Relaxed structures: Pm-3m Fe4N(100) on I4/mmm NbGa3(112)

2 cells of Fe4N(100) on 1 of NbGa3(112), with [01-1] along [11-1]; the film is strained by −0.3% and −4.8% in the plane and +2.8% along its normal. The learned potential PET-MAD placed the film on the substrate, for up to three pairs of terminations. DFT then relaxed up to 6 Å on each side of the interface, with the rest of the substrate held and the rest of the film rigid, and the same atoms of each slab alone.

The interface (32 Fe, 18 Ga, 8 N and 6 Nb atoms), relaxed in r2SCAN+rVV10:
64
Lattice="5.1008 0 0 0 5.3442 0 0 0 40.96" pbc="T T F"
Ga 3.213 5.339 6.728
Ga 0.658 1.387 7.082
Ga 0.656 3.962 7.088
Nb 3.236 2.669 7.251
Ga 2.072 1.311 9.364
Ga 4.693 2.669 9.4
Ga 2.073 4.025 9.366
Nb 4.6 5.342 9.387
Ga 0.901 0 11.676
Ga 3.452 1.336 11.676
Nb 0.901 2.672 11.676
Ga 3.452 4.008 11.676
Nb 2.289 0.002 13.951
Ga 4.838 1.335 13.951
Ga 2.284 2.674 13.986
Ga 4.839 4.011 13.953
Ga 1.094 1.348 16.248
Ga 3.596 0.006 16.267
Nb 3.693 2.677 16.266
Ga 1.094 4.002 16.251
Ga 2.49 1.33 18.493
Ga 2.516 4.031 18.502
Nb 5.029 5.331 18.466
Ga 4.94 2.656 18.842
Fe 1.188 3.996 20.616
Fe 1.156 1.325 20.678
Fe 3.73 1.255 20.662
Fe 3.759 3.975 20.747
N 3.731 1.286 22.633
Fe 2.496 2.656 22.583
N 1.185 3.956 22.608
Fe 2.411 5.331 22.635
Fe 4.971 5.259 22.649
Fe 5.053 2.586 22.667
Fe 1.178 1.278 24.575
Fe 3.718 1.282 24.578
Fe 1.205 3.946 24.57
Fe 3.741 3.952 24.574
N 3.739 1.278 26.524
Fe 2.464 2.614 26.524
Fe 5.014 2.614 26.524
N 1.189 3.95 26.524
Fe 2.464 5.286 26.524
Fe 5.014 5.286 26.524
Fe 1.189 1.278 28.472
Fe 3.739 1.278 28.472
Fe 1.189 3.95 28.472
Fe 3.739 3.95 28.472
N 3.739 1.278 30.42
Fe 2.464 2.614 30.42
Fe 5.014 2.614 30.42
N 1.189 3.95 30.42
Fe 2.464 5.286 30.42
Fe 5.014 5.286 30.42
Fe 1.189 1.278 32.368
Fe 3.739 1.278 32.368
Fe 1.189 3.95 32.368
Fe 3.739 3.95 32.368
N 3.739 1.278 34.315
Fe 2.464 2.614 34.315
Fe 5.014 2.614 34.315
N 1.189 3.95 34.315
Fe 2.464 5.286 34.315
Fe 5.014 5.286 34.315

The strained slab of Pm-3m Fe4N(100) alone (32 Fe and 8 N atoms), relaxed in r2SCAN+rVV10:
40
Lattice="5.1008 0 0 0 5.3442 0 0 0 26.88" pbc="T T F"
Fe 3.77 1.247 6.511
Fe 1.22 3.92 6.511
Fe 1.22 1.268 6.79
Fe 3.771 3.941 6.79
Fe 2.5 2.612 8.544
Fe 5.05 2.612 8.543
Fe 2.5 5.284 8.543
Fe 5.051 5.285 8.544
N 3.775 1.276 8.6
N 1.225 3.948 8.6
Fe 1.227 1.284 10.513
Fe 3.778 1.284 10.518
Fe 1.227 3.956 10.518
Fe 3.778 3.956 10.513
N 3.779 1.287 12.466
Fe 2.503 2.623 12.466
Fe 5.054 2.623 12.466
N 1.228 3.959 12.466
Fe 2.503 5.295 12.466
Fe 5.054 5.295 12.466
Fe 1.228 1.287 14.414
Fe 3.779 1.287 14.414
Fe 1.228 3.959 14.414
Fe 3.779 3.959 14.414
N 3.779 1.287 16.362
Fe 2.503 2.623 16.362
Fe 5.054 2.623 16.362
N 1.228 3.959 16.362
Fe 2.503 5.295 16.362
Fe 5.054 5.295 16.362
Fe 1.228 1.287 18.309
Fe 3.779 1.287 18.309
Fe 1.228 3.959 18.309
Fe 3.779 3.959 18.309
N 3.779 1.287 20.257
Fe 2.503 2.623 20.257
Fe 5.054 2.623 20.257
N 1.228 3.959 20.257
Fe 2.503 5.295 20.257
Fe 5.054 5.295 20.257
